Relaxed point defects in SiVFe2 (P42/mmc)

Each is one defect in a periodic cell, named by the atoms that it adds and removes. Nearby atoms may have rearranged, and its site needn't be the most stable one. Unless it was free, the lattice is the bulk crystal's, which may come from another functional.

One Fe vacancy (Fe35Si18V18, net moment 73.9 μB), relaxed in r2SCAN:
71
Lattice="0 -4.6058 -8.937 -9.2115 0 4.4685 -4.6058 9.2115 0" pbc="T T T"
V -4.591 -0.002 -7.82
V -4.615 4.587 -7.821
Fe -5.734 -2.302 -6.703
Fe -3.381 -2.303 -6.697
Fe -1.02 -2.303 -6.708
Si -2.289 -0.001 -6.699
Fe -5.762 2.297 -6.702
Fe -3.451 2.28 -6.703
Si -6.899 4.608 -6.703
V -9.198 -0.003 -5.585
V -4.592 -0.002 -5.586
V -9.2 4.608 -5.588
V -4.617 4.59 -5.584
Fe -6.89 -3.453 -4.5
Si -9.152 -2.304 -4.461
Si -4.611 -2.303 -4.466
Fe -6.889 -1.153 -4.501
Fe -2.297 -1.16 -4.464
Fe -11.516 1.154 -4.47
Fe -6.911 1.162 -4.474
Fe -2.303 1.154 -4.46
Si -9.214 2.307 -4.47
Si -4.608 2.298 -4.465
Fe -11.524 3.443 -4.472
Fe -6.911 3.451 -4.471
Fe -6.905 5.764 -4.46
V -9.215 0.017 -3.351
V -9.233 4.609 -3.352
V -4.621 -0.004 -3.35
V -4.606 4.607 -3.348
Fe -5.931 -2.304 -2.237
Si -6.923 0.033 -2.234
Si -2.313 -0.007 -2.232
Fe -10.37 2.317 -2.234
Fe -8.057 2.322 -2.235
Fe -5.763 2.303 -2.227
Fe -3.447 2.298 -2.236
Si -11.536 4.576 -2.234
Si -6.925 4.609 -2.235
Fe -8.13 6.91 -2.23
Fe -5.79 6.906 -2.248
V -9.217 0.018 -1.115
V -4.623 0.002 -1.117
V -9.236 4.608 -1.116
V -4.613 4.597 -1.121
Fe -6.904 -1.152 0.029
Fe -6.907 1.164 0.005
Fe -2.277 1.157 -0.003
Si -9.215 2.307 0.002
Si -4.582 2.3 0.007
Fe -11.523 3.443 0.007
Fe -2.274 3.446 0.005
Fe -6.905 3.45 0.001
Fe -11.514 5.758 0.034
Fe -6.926 5.763 -0.006
Si -13.787 6.908 -0.002
Si -9.244 6.91 -0.005
Si -4.622 6.904 -0.003
Fe -6.928 8.053 -0.003
V -9.21 -0.005 1.122
V -4.593 0.001 1.12
V -9.21 4.607 1.123
Si -6.9 0.001 2.234
Fe -8.043 2.305 2.212
Si -11.512 4.6 2.243
Si -6.897 4.607 2.227
Fe -10.373 6.906 2.235
Fe -8.059 6.911 2.231
Fe -10.358 2.299 2.255
Fe -12.678 6.905 2.255
V -9.208 0.004 3.349
